Relaxed structures from a DFT study of these cases:
- MoOF4 adsorbed on amorphous Al2O3 with 7.2 OH per nm²
- the reaction O-H* + MoOF4 → O-MoOF3* + HF on amorphous Al2O3 with 7.2 OH per nm²
- the reaction MoOF4 → MoOF3* + F* (with one of the surface's OH pulled off it and onto the Mo) on amorphous Al2O3 with 7.2 OH per nm²

They can include metastable forms and reference structures, such as a clean host or a free molecule. Learned potentials proposed many of the starting structures, and made any amorphous part.

A slab (Al36F4H14MoO62), relaxed in r2SCAN+rVV10 with the first 52 atoms held:
117
Lattice="10.3634 0 0 -0.0736 10.699 0 0 0 30" pbc="T T F"
H 0.559 4.656 6
H 9.607 0.713 6.198
H 5.632 10.403 6.731
O 0.467 5.129 6.828
O 9.748 10.666 6.761
H 9.216 6.821 7.071
O 5.081 10.394 7.52
H 5.85 3.325 7.611
H 1.074 0.032 7.696
O 8.667 6.339 7.703
O 9.895 2.857 7.856
O 7.309 9.059 7.923
O 7.394 1.112 8.008
O 5.21 2.731 8.013
O 2.407 3.369 8.13
Al 9.449 4.684 8.081
Al 1.776 5.05 8.104
O 2.843 6.349 8.106
Al 8.641 10.293 8.097
O 1.708 0.529 8.281
Al 1.059 2.227 8.485
Al 5.694 1.061 8.626
O 7.882 4.029 8.639
O 9.609 8.793 8.656
Al 8.473 2.212 8.85
Al 5.698 9.097 8.78
Al 8.071 7.672 8.858
O 3.776 9.044 9.201
Al 3.864 3.176 9.336
O 0.419 4.942 9.326
O 9.387 0.712 9.424
Al 3.141 7.388 9.432
O 4.031 1.361 9.509
O 6.329 7.542 9.528
Al 2.936 10.63 9.5
O 5.972 10.427 9.972
Al 6.879 4.149 10.114
O 0.801 2.328 10.245
O 5.134 4.168 10.174
Al 10.305 8.272 10.16
O 1.593 7.613 10.329
O 9.011 7.104 10.36
O 7.605 2.534 10.503
O 2.728 4.054 10.619
Al 0.226 0.58 10.739
O 4.096 6.629 10.674
Al 0.954 4.024 10.782
O 1.936 10.629 10.955
O 7.274 5.504 11.122
Al 5.875 6.843 11.183
O 9.971 9.604 11.252
Al 4.009 4.947 11.604
Al 5.883 10.089 11.633
Al 8.888 5.937 11.738
O 10.071 4.563 11.967
Al 8.027 1.839 12.091
Al 1.982 7.267 12.066
O 9.733 1.316 12.202
O 6.385 8.442 12.196
O 6.866 0.567 12.567
O 2.48 5.652 12.563
O 5.236 5.977 12.621
O 4.41 10.526 12.557
O 0.285 7.44 12.668
Al 2.551 10.411 12.693
O 4.478 3.603 12.801
Al 10.103 9.141 12.897
O 2.765 8.529 13.025
O 7.596 3.125 13.172
O 2.316 1.441 13.311
O 0.893 10.243 13.514
O 8.627 5.947 13.553
Al 0.372 1.231 13.734
Al 3.509 2.558 13.821
Al 6.011 3.395 13.788
Al 5.537 0.348 13.936
Al 9.691 4.38 13.871
Al 7.086 8.486 13.886
O 8.83 8.635 13.96
Al 2.262 5.393 14.293
Al 5.158 6.163 14.323
O 0.218 2.899 14.372
O 5.086 1.937 14.482
Al 9.961 7.065 14.476
O 0.577 5.556 14.567
O 2.586 3.73 14.804
O 6.489 7.164 14.844
O 6.603 9.978 14.777
O 9.381 0.849 14.91
H 1.629 3.35 14.87
O 5.996 4.725 14.94
O 3.495 6.578 14.86
Al 2.822 8.305 14.854
O 3.671 10.012 15.009
O 1.025 8.096 15.202
Al 7.626 5.647 15.333
O 8.648 4.156 15.38
Al 8.018 10.659 15.693
Al 9.237 2.507 15.788
H 0.781 8.844 15.78
O 8.926 6.824 15.962
O 7.57 1.592 16.274
H 8.653 7.675 16.373
F 1.429 10.432 16.472
F 3.115 1.631 16.63
F 3.209 8.447 16.658
O 8.455 9.418 16.823
Mo 3.41 10.521 16.8
H 6.953 1.735 16.993
O 5.102 0.074 17.195
O 7.048 5.53 17.225
O 10.086 2.535 17.286
H 6.432 4.803 17.375
H 0.409 1.891 17.46
H 9.087 9.642 17.509
H 7.82 5.389 17.789
F 2.915 10.052 18.517

A slab (Al36F4H14MoO62), relaxed in r2SCAN+rVV10 with the first 52 atoms held:
117
Lattice="10.3634 0 0 -0.0736 10.699 0 0 0 30" pbc="T T F"
H 0.559 4.656 6
H 9.607 0.713 6.198
H 5.632 10.403 6.731
O 0.467 5.129 6.828
O 9.748 10.666 6.761
H 9.216 6.821 7.071
O 5.081 10.394 7.52
H 5.85 3.325 7.611
H 1.074 0.032 7.696
O 8.667 6.339 7.703
O 9.895 2.857 7.856
O 7.309 9.059 7.923
O 7.394 1.112 8.008
O 5.21 2.731 8.013
O 2.407 3.369 8.13
Al 9.449 4.684 8.081
Al 1.776 5.05 8.104
O 2.843 6.349 8.106
Al 8.641 10.293 8.097
O 1.708 0.529 8.281
Al 1.059 2.227 8.485
Al 5.694 1.061 8.626
O 7.882 4.029 8.639
O 9.609 8.793 8.656
Al 8.473 2.212 8.85
Al 5.698 9.097 8.78
Al 8.071 7.672 8.858
O 3.776 9.044 9.201
Al 3.864 3.176 9.336
O 0.419 4.942 9.326
O 9.387 0.712 9.424
Al 3.141 7.388 9.432
O 4.031 1.361 9.509
O 6.329 7.542 9.528
Al 2.936 10.63 9.5
O 5.972 10.427 9.972
Al 6.879 4.149 10.114
O 0.801 2.328 10.245
O 5.134 4.168 10.174
Al 10.305 8.272 10.16
O 1.593 7.613 10.329
O 9.011 7.104 10.36
O 7.605 2.534 10.503
O 2.728 4.054 10.619
Al 0.226 0.58 10.739
O 4.096 6.629 10.674
Al 0.954 4.024 10.782
O 1.936 10.629 10.955
O 7.274 5.504 11.122
Al 5.875 6.843 11.183
O 9.971 9.604 11.252
Al 4.009 4.947 11.604
Al 5.907 10.136 11.646
Al 8.888 5.95 11.694
O 10.029 4.55 11.937
Al 8.076 1.8 12.092
Al 1.979 7.264 12.078
O 6.369 8.446 12.182
O 9.793 1.301 12.259
O 4.396 10.521 12.499
O 6.915 0.567 12.567
O 2.453 5.632 12.556
O 5.227 5.969 12.62
O 0.253 7.415 12.666
Al 2.553 10.389 12.675
O 4.527 3.567 12.757
Al 10.08 9.133 12.898
O 2.751 8.508 13.055
O 2.309 1.455 13.198
O 7.693 3.119 13.217
O 8.569 5.928 13.507
O 0.911 10.176 13.542
Al 3.49 2.565 13.772
Al 6.024 3.326 13.768
Al 9.562 4.354 13.763
Al 0.486 1.142 13.868
Al 7.04 8.493 13.862
O 8.791 8.614 13.949
Al 5.278 0.213 14.065
O 0.168 2.911 14.33
Al 2.223 5.365 14.29
Al 5.098 6.131 14.322
O 5.06 1.911 14.485
O 0.5 5.47 14.513
Al 9.936 7.028 14.459
H 1.037 3.258 14.67
O 2.649 3.742 14.793
O 6.453 7.142 14.807
O 6.547 9.964 14.776
O 9.279 0.885 14.888
O 6.027 4.705 14.907
O 3.458 6.543 14.866
Al 2.822 8.332 14.927
O 3.776 10.044 14.895
Al 7.603 5.655 15.114
O 0.965 8.007 15.184
O 8.602 4.157 15.384
F 1.443 1.162 15.605
Al 9.01 2.48 15.706
Al 7.96 10.611 15.659
O 8.827 6.755 15.936
H 3.704 10.192 15.856
H 2.472 3.394 16.133
H 0.822 8.36 16.072
H 8.544 7.609 16.336
O 7.537 1.555 16.361
O 3.035 8.574 16.667
O 8.377 9.376 16.794
H 6.838 1.813 16.961
F 10.048 2.446 17.12
O 2.27 3.106 17.137
H 2.982 7.842 17.28
H 9.085 9.602 17.406
F 0.39 10.689 17.6
Mo 1.539 1.552 17.682
F 3.106 0.593 17.779
O 1.231 1.921 19.275

A slab (Al36F4H14MoO62), relaxed in r2SCAN+rVV10 with the first 52 atoms held:
117
Lattice="10.3634 0 0 -0.0736 10.699 0 0 0 30" pbc="T T F"
H 0.559 4.656 6
H 9.607 0.713 6.198
H 5.632 10.403 6.731
O 0.467 5.129 6.828
O 9.748 10.666 6.761
H 9.216 6.821 7.071
O 5.081 10.394 7.52
H 5.85 3.325 7.611
H 1.074 0.032 7.696
O 8.667 6.339 7.703
O 9.895 2.857 7.856
O 7.309 9.059 7.923
O 7.394 1.112 8.008
O 5.21 2.731 8.013
O 2.407 3.369 8.13
Al 9.449 4.684 8.081
Al 1.776 5.05 8.104
O 2.843 6.349 8.106
Al 8.641 10.293 8.097
O 1.708 0.529 8.281
Al 1.059 2.227 8.485
Al 5.694 1.061 8.626
O 7.882 4.029 8.639
O 9.609 8.793 8.656
Al 8.473 2.212 8.85
Al 5.698 9.097 8.78
Al 8.071 7.672 8.858
O 3.776 9.044 9.201
Al 3.864 3.176 9.336
O 0.419 4.942 9.326
O 9.387 0.712 9.424
Al 3.141 7.388 9.432
O 4.031 1.361 9.509
O 6.329 7.542 9.528
Al 2.936 10.63 9.5
O 5.972 10.427 9.972
Al 6.879 4.149 10.114
O 0.801 2.328 10.245
O 5.134 4.168 10.174
Al 10.305 8.272 10.16
O 1.593 7.613 10.329
O 9.011 7.104 10.36
O 7.605 2.534 10.503
O 2.728 4.054 10.619
Al 0.226 0.58 10.739
O 4.096 6.629 10.674
Al 0.954 4.024 10.782
O 1.936 10.629 10.955
O 7.274 5.504 11.122
Al 5.875 6.843 11.183
O 9.971 9.604 11.252
Al 4.009 4.947 11.604
Al 5.882 10.122 11.639
Al 8.894 5.933 11.705
O 10.069 4.561 11.958
Al 8.015 1.813 12.095
Al 1.991 7.281 12.079
O 9.734 1.305 12.214
O 6.365 8.451 12.189
O 4.383 10.55 12.491
O 6.876 0.553 12.582
O 2.476 5.655 12.566
O 5.234 5.973 12.62
O 0.281 7.436 12.675
Al 2.55 10.405 12.681
O 4.49 3.601 12.807
Al 10.104 9.146 12.903
O 2.752 8.533 13.062
O 2.289 1.466 13.235
O 7.611 3.103 13.202
O 8.623 5.929 13.516
O 0.903 10.237 13.529
Al 0.404 1.223 13.733
Al 3.497 2.543 13.788
Al 6.005 3.345 13.805
Al 9.702 4.366 13.83
Al 7.067 8.515 13.866
O 8.816 8.619 13.949
Al 5.349 0.234 14.034
Al 2.255 5.411 14.297
Al 5.135 6.158 14.323
O 0.169 2.887 14.355
O 5.053 1.914 14.497
Al 9.952 7.061 14.466
O 0.556 5.531 14.563
O 2.588 3.728 14.788
O 6.494 7.154 14.798
O 6.604 9.986 14.785
H 1.658 3.348 14.89
O 6.034 4.728 14.93
O 3.494 6.565 14.883
Al 2.844 8.363 14.933
O 3.864 10.021 14.887
O 9.42 0.815 14.954
Al 7.644 5.646 15.103
O 0.982 8.063 15.179
O 8.642 4.172 15.38
Al 9.186 2.496 15.681
Al 8.017 10.631 15.684
O 8.85 6.77 15.945
H 3.843 10.134 15.855
F 1.818 1.211 16.005
H 0.839 8.409 16.069
O 7.614 1.595 16.285
H 8.551 7.619 16.344
O 3.018 8.643 16.679
O 8.369 9.38 16.829
H 6.94 1.887 16.9
O 10.164 2.543 17.194
H 3.015 7.926 17.311
H 9.03 9.587 17.495
H 10.165 3.42 17.591
F 2.305 3.154 17.718
F 0.385 10.666 17.812
Mo 1.615 1.434 17.877
O 3.03 0.678 18.32
F 0.948 1.858 19.544

A slab (Al36F4H14MoO62), relaxed in r2SCAN+rVV10 with the first 52 atoms held:
117
Lattice="10.3634 0 0 -0.0736 10.699 0 0 0 30" pbc="T T F"
H 0.559 4.656 6
H 9.607 0.713 6.198
H 5.632 10.403 6.731
O 0.467 5.129 6.828
O 9.748 10.666 6.761
H 9.216 6.821 7.071
O 5.081 10.394 7.52
H 5.85 3.325 7.611
H 1.074 0.032 7.696
O 8.667 6.339 7.703
O 9.895 2.857 7.856
O 7.309 9.059 7.923
O 7.394 1.112 8.008
O 5.21 2.731 8.013
O 2.407 3.369 8.13
Al 9.449 4.684 8.081
Al 1.776 5.05 8.104
O 2.843 6.349 8.106
Al 8.641 10.293 8.097
O 1.708 0.529 8.281
Al 1.059 2.227 8.485
Al 5.694 1.061 8.626
O 7.882 4.029 8.639
O 9.609 8.793 8.656
Al 8.473 2.212 8.85
Al 5.698 9.097 8.78
Al 8.071 7.672 8.858
O 3.776 9.044 9.201
Al 3.864 3.176 9.336
O 0.419 4.942 9.326
O 9.387 0.712 9.424
Al 3.141 7.388 9.432
O 4.031 1.361 9.509
O 6.329 7.542 9.528
Al 2.936 10.63 9.5
O 5.972 10.427 9.972
Al 6.879 4.149 10.114
O 0.801 2.328 10.245
O 5.134 4.168 10.174
Al 10.305 8.272 10.16
O 1.593 7.613 10.329
O 9.011 7.104 10.36
O 7.605 2.534 10.503
O 2.728 4.054 10.619
Al 0.226 0.58 10.739
O 4.096 6.629 10.674
Al 0.954 4.024 10.782
O 1.936 10.629 10.955
O 7.274 5.504 11.122
Al 5.875 6.843 11.183
O 9.971 9.604 11.252
Al 4.009 4.947 11.604
Al 5.882 10.122 11.639
Al 8.894 5.933 11.705
O 10.068 4.56 11.958
Al 8.015 1.813 12.094
Al 1.99 7.281 12.079
O 9.734 1.305 12.213
O 6.365 8.451 12.19
O 4.383 10.549 12.491
O 6.876 0.553 12.581
O 2.475 5.655 12.566
O 5.234 5.973 12.62
O 0.28 7.435 12.674
Al 2.55 10.405 12.681
O 4.49 3.601 12.807
Al 10.104 9.145 12.903
O 2.751 8.532 13.062
O 2.289 1.465 13.235
O 7.611 3.103 13.202
O 8.622 5.928 13.516
O 0.903 10.237 13.529
Al 0.404 1.222 13.732
Al 3.497 2.543 13.788
Al 6.005 3.345 13.805
Al 9.701 4.365 13.83
Al 7.067 8.515 13.866
O 8.816 8.619 13.949
Al 5.349 0.234 14.035
Al 2.255 5.41 14.296
Al 5.135 6.158 14.323
O 0.171 2.887 14.355
O 5.053 1.914 14.497
Al 9.95 7.06 14.466
O 0.556 5.531 14.562
O 2.586 3.727 14.786
O 6.494 7.154 14.798
O 6.604 9.986 14.786
H 1.654 3.347 14.882
O 6.034 4.728 14.93
O 3.493 6.565 14.883
Al 2.844 8.362 14.933
O 3.864 10.021 14.886
O 9.421 0.816 14.954
Al 7.644 5.645 15.103
O 0.981 8.063 15.178
O 8.642 4.171 15.38
Al 9.188 2.496 15.683
Al 8.018 10.631 15.685
O 8.849 6.769 15.945
H 3.843 10.133 15.854
F 1.823 1.211 16.009
H 0.832 8.421 16.063
O 7.617 1.594 16.29
H 8.55 7.618 16.344
O 3.019 8.645 16.678
O 8.37 9.378 16.828
H 6.947 1.884 16.909
O 10.168 2.546 17.194
H 3 7.931 17.314
H 9.029 9.586 17.496
H 10.176 3.427 17.583
F 2.307 3.152 17.725
F 0.382 10.666 17.811
Mo 1.615 1.433 17.88
O 3.028 0.675 18.327
F 0.943 1.855 19.546

A slab (Al36F4H14MoO62), relaxed in r2SCAN+rVV10 with the first 52 atoms held:
117
Lattice="10.3634 0 0 -0.0736 10.699 0 0 0 30" pbc="T T F"
H 0.559 4.656 6
H 9.607 0.713 6.198
H 5.632 10.403 6.731
O 0.467 5.129 6.828
O 9.748 10.666 6.761
H 9.216 6.821 7.071
O 5.081 10.394 7.52
H 5.85 3.325 7.611
H 1.074 0.032 7.696
O 8.667 6.339 7.703
O 9.895 2.857 7.856
O 7.309 9.059 7.923
O 7.394 1.112 8.008
O 5.21 2.731 8.013
O 2.407 3.369 8.13
Al 9.449 4.684 8.081
Al 1.776 5.05 8.104
O 2.843 6.349 8.106
Al 8.641 10.293 8.097
O 1.708 0.529 8.281
Al 1.059 2.227 8.485
Al 5.694 1.061 8.626
O 7.882 4.029 8.639
O 9.609 8.793 8.656
Al 8.473 2.212 8.85
Al 5.698 9.097 8.78
Al 8.071 7.672 8.858
O 3.776 9.044 9.201
Al 3.864 3.176 9.336
O 0.419 4.942 9.326
O 9.387 0.712 9.424
Al 3.141 7.388 9.432
O 4.031 1.361 9.509
O 6.329 7.542 9.528
Al 2.936 10.63 9.5
O 5.972 10.427 9.972
Al 6.879 4.149 10.114
O 0.801 2.328 10.245
O 5.134 4.168 10.174
Al 10.305 8.272 10.16
O 1.593 7.613 10.329
O 9.011 7.104 10.36
O 7.605 2.534 10.503
O 2.728 4.054 10.619
Al 0.226 0.58 10.739
O 4.096 6.629 10.674
Al 0.954 4.024 10.782
O 1.936 10.629 10.955
O 7.274 5.504 11.122
Al 5.875 6.843 11.183
O 9.971 9.604 11.252
Al 4.009 4.947 11.604
Al 5.907 10.079 11.623
Al 8.887 5.938 11.723
O 10.039 4.537 11.955
Al 8.106 1.843 12.087
Al 1.97 7.258 12.064
O 6.393 8.436 12.189
O 9.8 1.307 12.268
O 6.911 0.58 12.533
O 2.475 5.658 12.569
O 5.225 5.991 12.632
O 4.447 10.509 12.566
O 4.533 3.57 12.724
O 0.25 7.421 12.651
Al 2.571 10.418 12.684
Al 10.077 9.135 12.894
O 2.749 8.525 13.017
O 7.671 3.15 13.169
O 2.356 1.437 13.286
O 8.57 5.924 13.535
O 0.913 10.18 13.51
Al 6.033 3.421 13.732
Al 3.507 2.618 13.815
Al 9.585 4.327 13.825
Al 5.615 0.422 13.861
Al 0.495 1.138 13.919
Al 7.047 8.478 13.89
O 8.792 8.625 13.95
Al 2.23 5.363 14.309
Al 5.099 6.176 14.336
O 0.266 2.894 14.429
Al 9.904 7 14.413
O 5.13 1.966 14.453
O 0.509 5.485 14.513
H 1.175 3.258 14.726
O 2.661 3.777 14.773
Al 2.722 8.328 14.838
O 6.574 9.994 14.765
O 9.292 0.913 14.914
O 5.981 4.732 14.91
O 3.445 6.633 14.891
O 6.449 7.168 14.864
O 3.546 10.052 14.997
O 0.93 8.022 15.154
Al 7.58 5.635 15.325
O 8.599 4.113 15.375
F 1.481 0.721 15.726
Al 7.99 10.637 15.694
Al 9.11 2.483 15.894
O 8.902 6.786 15.943
H 0.713 8.292 16.054
H 8.627 7.637 16.349
O 7.509 1.531 16.381
Mo 3.242 0.046 16.662
F 3.425 1.886 16.706
F 2.765 8.649 16.66
O 8.459 9.389 16.803
H 6.908 1.652 17.117
O 7.016 5.462 17.222
H 6.361 4.757 17.297
O 9.892 2.508 17.421
O 4.663 10.542 17.391
H 0.48 2.434 17.492
H 8.887 9.649 17.621
H 7.782 5.214 17.756
F 2.039 10.5 18.101

A slab (Al36F4H14MoO62), relaxed in r2SCAN+rVV10 with the first 52 atoms held:
117
Lattice="10.3634 0 0 -0.0736 10.699 0 0 0 30" pbc="T T F"
H 0.559 4.656 6
H 9.607 0.713 6.198
H 5.632 10.403 6.731
O 0.467 5.129 6.828
O 9.748 10.666 6.761
H 9.216 6.821 7.071
O 5.081 10.394 7.52
H 5.85 3.325 7.611
H 1.074 0.032 7.696
O 8.667 6.339 7.703
O 9.895 2.857 7.856
O 7.309 9.059 7.923
O 7.394 1.112 8.008
O 5.21 2.731 8.013
O 2.407 3.369 8.13
Al 9.449 4.684 8.081
Al 1.776 5.05 8.104
O 2.843 6.349 8.106
Al 8.641 10.293 8.097
O 1.708 0.529 8.281
Al 1.059 2.227 8.485
Al 5.694 1.061 8.626
O 7.882 4.029 8.639
O 9.609 8.793 8.656
Al 8.473 2.212 8.85
Al 5.698 9.097 8.78
Al 8.071 7.672 8.858
O 3.776 9.044 9.201
Al 3.864 3.176 9.336
O 0.419 4.942 9.326
O 9.387 0.712 9.424
Al 3.141 7.388 9.432
O 4.031 1.361 9.509
O 6.329 7.542 9.528
Al 2.936 10.63 9.5
O 5.972 10.427 9.972
Al 6.879 4.149 10.114
O 0.801 2.328 10.245
O 5.134 4.168 10.174
Al 10.305 8.272 10.16
O 1.593 7.613 10.329
O 9.011 7.104 10.36
O 7.605 2.534 10.503
O 2.728 4.054 10.619
Al 0.226 0.58 10.739
O 4.096 6.629 10.674
Al 0.954 4.024 10.782
O 1.936 10.629 10.955
O 7.274 5.504 11.122
Al 5.875 6.843 11.183
O 9.971 9.604 11.252
Al 4.009 4.947 11.604
Al 5.905 10.117 11.643
Al 8.889 5.942 11.709
O 10.056 4.552 11.96
Al 8.019 1.814 12.081
Al 1.972 7.265 12.088
O 9.752 1.343 12.198
O 6.38 8.436 12.188
O 4.394 10.525 12.484
O 6.93 0.527 12.572
O 2.462 5.643 12.56
O 5.232 5.966 12.621
O 0.249 7.43 12.68
Al 2.554 10.378 12.695
O 4.499 3.573 12.774
Al 10.082 9.132 12.903
O 2.725 8.52 13.069
O 7.616 3.105 13.183
O 2.297 1.434 13.289
O 8.614 5.941 13.524
O 0.878 10.226 13.529
Al 0.419 1.215 13.679
Al 3.48 2.582 13.815
Al 5.999 3.324 13.78
Al 9.696 4.383 13.815
Al 7.052 8.483 13.873
O 8.801 8.67 13.995
Al 5.28 0.214 14.055
Al 2.266 5.354 14.305
Al 5.118 6.133 14.328
O 0.293 2.909 14.369
O 5.051 1.904 14.486
O 0.555 5.521 14.539
Al 9.965 7.057 14.503
H 1.288 3.259 14.67
O 2.576 3.715 14.782
O 6.481 7.127 14.8
O 6.558 9.965 14.777
O 9.398 0.906 14.867
O 6.036 4.7 14.916
O 3.48 6.553 14.867
O 3.794 10.045 14.868
Al 2.822 8.325 14.956
Al 7.627 5.617 15.092
O 0.979 8.047 15.223
O 8.654 4.124 15.333
Al 7.999 10.679 15.524
Al 9.155 2.494 15.756
H 3.735 10.117 15.844
O 8.849 6.69 15.92
H 0.79 8.355 16.132
O 7.587 1.567 16.266
O 3.152 8.647 16.659
F 8.522 9.634 16.74
H 8.772 7.142 16.78
H 6.961 1.768 16.963
O 10.099 2.365 17.235
H 2.716 8.218 17.394
H 0.163 3.117 17.648
F 0.442 8.671 17.786
H 10.086 1.223 18.022
F 8.613 7.682 18.4
O 10.043 0.352 18.64
Mo 9.396 9.371 18.892
F 7.648 9.873 19.273
O 9.99 9.001 20.399

A slab (Al36H14O61), relaxed in r2SCAN+rVV10 with the first 52 atoms held:
111
Lattice="10.3634 0 0 -0.0736 10.699 0 0 0 30" pbc="T T F"
H 0.559 4.656 6
H 9.607 0.713 6.198
H 5.632 10.403 6.731
O 0.467 5.129 6.828
O 9.748 10.666 6.761
H 9.216 6.821 7.071
O 5.081 10.394 7.52
H 5.85 3.325 7.611
H 1.074 0.032 7.696
O 8.667 6.339 7.703
O 9.895 2.857 7.856
O 7.309 9.059 7.923
O 7.394 1.112 8.008
O 5.21 2.731 8.013
O 2.407 3.369 8.13
Al 9.449 4.684 8.081
Al 1.776 5.05 8.104
O 2.843 6.349 8.106
Al 8.641 10.293 8.097
O 1.708 0.529 8.281
Al 1.059 2.227 8.485
Al 5.694 1.061 8.626
O 7.882 4.029 8.639
O 9.609 8.793 8.656
Al 8.473 2.212 8.85
Al 5.698 9.097 8.78
Al 8.071 7.672 8.858
O 3.776 9.044 9.201
Al 3.864 3.176 9.336
O 0.419 4.942 9.326
O 9.387 0.712 9.424
Al 3.141 7.388 9.432
O 4.031 1.361 9.509
O 6.329 7.542 9.528
Al 2.936 10.63 9.5
O 5.972 10.427 9.972
Al 6.879 4.149 10.114
O 0.801 2.328 10.245
O 5.134 4.168 10.174
Al 10.305 8.272 10.16
O 1.593 7.613 10.329
O 9.011 7.104 10.36
O 7.605 2.534 10.503
O 2.728 4.054 10.619
Al 0.226 0.58 10.739
O 4.096 6.629 10.674
Al 0.954 4.024 10.782
O 1.936 10.629 10.955
O 7.274 5.504 11.122
Al 5.875 6.843 11.183
O 9.971 9.604 11.252
Al 4.009 4.947 11.604
Al 8.879 5.935 11.729
Al 5.952 10.14 11.685
O 10.095 4.585 11.982
Al 1.967 7.248 12.04
Al 8.08 1.769 12.059
O 9.836 1.365 12.208
O 6.333 8.402 12.196
O 7.306 0.284 12.405
O 2.486 5.652 12.586
O 5.222 5.952 12.614
O 4.456 10.576 12.625
O 0.296 7.481 12.711
Al 2.57 10.412 12.655
O 4.497 3.56 12.822
O 2.784 8.538 12.896
Al 10.067 9.184 12.894
O 7.56 2.971 13.208
O 2.305 1.432 13.312
O 8.666 5.965 13.548
O 0.913 10.218 13.552
Al 0.425 1.247 13.721
Al 3.505 2.538 13.818
Al 5.999 3.254 13.846
Al 7.066 8.533 13.844
Al 9.765 4.422 13.872
O 8.829 8.681 14.009
Al 2.307 5.404 14.319
Al 5.192 6.143 14.307
Al 5.024 0.04 14.381
O 0.263 2.922 14.392
Al 9.995 7.097 14.481
O 4.983 1.83 14.579
O 0.624 5.597 14.601
Al 2.873 8.344 14.673
O 2.603 3.727 14.826
O 6.528 7.153 14.804
O 6.538 10.002 14.756
H 1.626 3.366 14.856
O 6.017 4.687 14.921
O 3.525 6.624 14.885
O 9.481 0.852 14.964
O 3.703 9.771 15.123
O 8.684 4.181 15.335
Al 7.655 5.663 15.269
O 1.143 8.121 15.277
H 0.825 8.992 15.554
Al 7.996 10.687 15.567
Al 9.249 2.535 15.753
O 8.957 6.84 15.959
O 7.572 1.631 16.178
H 8.644 7.682 16.35
O 8.365 9.489 16.785
H 6.938 1.838 16.863
H 6.521 4.712 17.239
O 7.12 5.466 17.194
O 9.987 2.681 17.314
H 8.821 9.752 17.584
H 0.157 1.992 17.703
H 7.935 5.217 17.654

A slab (Al36F3H13MoO62), relaxed in r2SCAN+rVV10 with the first 52 atoms held:
115
Lattice="10.3634 0 0 -0.0736 10.699 0 0 0 30" pbc="T T F"
H 0.559 4.656 6
H 9.607 0.713 6.199
H 5.632 10.403 6.731
O 0.467 5.129 6.829
O 9.748 10.666 6.761
H 9.216 6.821 7.071
O 5.081 10.394 7.52
H 5.85 3.325 7.611
H 1.074 0.032 7.696
O 8.667 6.339 7.703
O 9.895 2.857 7.856
O 7.309 9.059 7.923
O 7.394 1.112 8.008
O 5.21 2.731 8.013
O 2.407 3.369 8.13
Al 9.449 4.684 8.081
Al 1.776 5.05 8.104
O 2.843 6.349 8.106
Al 8.641 10.293 8.097
O 1.708 0.529 8.281
Al 1.059 2.227 8.485
Al 5.694 1.061 8.626
O 7.882 4.029 8.639
O 9.609 8.793 8.656
Al 8.473 2.212 8.85
Al 5.698 9.097 8.78
Al 8.071 7.672 8.858
O 3.776 9.044 9.201
Al 3.864 3.176 9.336
O 0.419 4.942 9.326
O 9.387 0.712 9.424
Al 3.141 7.388 9.432
O 4.031 1.361 9.509
O 6.329 7.542 9.528
Al 2.936 10.63 9.5
O 5.972 10.427 9.972
Al 6.879 4.149 10.114
O 0.801 2.328 10.245
O 5.134 4.168 10.174
Al 10.305 8.272 10.16
O 1.593 7.613 10.329
O 9.011 7.104 10.36
O 7.605 2.534 10.503
O 2.728 4.054 10.619
Al 0.226 0.58 10.739
O 4.096 6.629 10.674
Al 0.954 4.024 10.781
O 1.936 10.629 10.955
O 7.274 5.504 11.122
Al 5.875 6.843 11.183
O 9.971 9.604 11.252
Al 4.009 4.947 11.604
Al 5.887 10.12 11.636
Al 8.893 5.935 11.704
O 10.069 4.563 11.96
Al 8.023 1.808 12.097
Al 1.988 7.282 12.081
O 9.744 1.308 12.216
O 6.365 8.449 12.188
O 4.385 10.547 12.475
O 6.879 0.549 12.583
O 2.473 5.654 12.568
O 5.235 5.973 12.621
O 0.278 7.44 12.679
Al 2.553 10.407 12.684
O 4.48 3.608 12.813
Al 10.097 9.15 12.903
O 2.756 8.528 13.063
O 2.287 1.478 13.207
O 7.608 3.095 13.21
O 8.62 5.93 13.516
O 0.904 10.231 13.526
Al 0.418 1.214 13.751
Al 3.487 2.544 13.79
Al 5.999 3.351 13.8
Al 9.703 4.377 13.828
Al 7.06 8.517 13.865
O 8.809 8.623 13.949
Al 5.335 0.24 14.021
Al 2.255 5.411 14.298
Al 5.13 6.16 14.324
O 0.162 2.89 14.363
O 5.051 1.918 14.492
Al 9.949 7.066 14.468
O 0.555 5.535 14.561
H 1.618 3.347 14.847
O 2.565 3.719 14.801
O 6.489 7.157 14.799
O 6.573 9.982 14.79
O 9.349 0.824 14.896
O 6.031 4.73 14.93
O 3.489 6.566 14.888
Al 2.84 8.376 14.935
O 3.81 10.069 14.854
Al 7.639 5.652 15.105
O 0.979 8.065 15.189
O 8.635 4.175 15.379
Al 9.142 2.498 15.637
Al 7.984 10.636 15.677
F 1.628 1.044 15.791
H 3.73 10.27 15.802
O 8.845 6.774 15.942
H 0.819 8.434 16.068
O 7.623 1.602 16.33
H 8.546 7.62 16.343
O 3.046 8.671 16.67
O 8.377 9.396 16.819
H 6.909 1.912 16.889
O 10.25 2.375 17.101
H 2.938 7.976 17.317
H 9.045 9.588 17.483
Mo 1.202 1.329 17.661
F 3.075 1.446 17.693
O 0.501 10.502 17.964
F 1.291 2.054 19.358
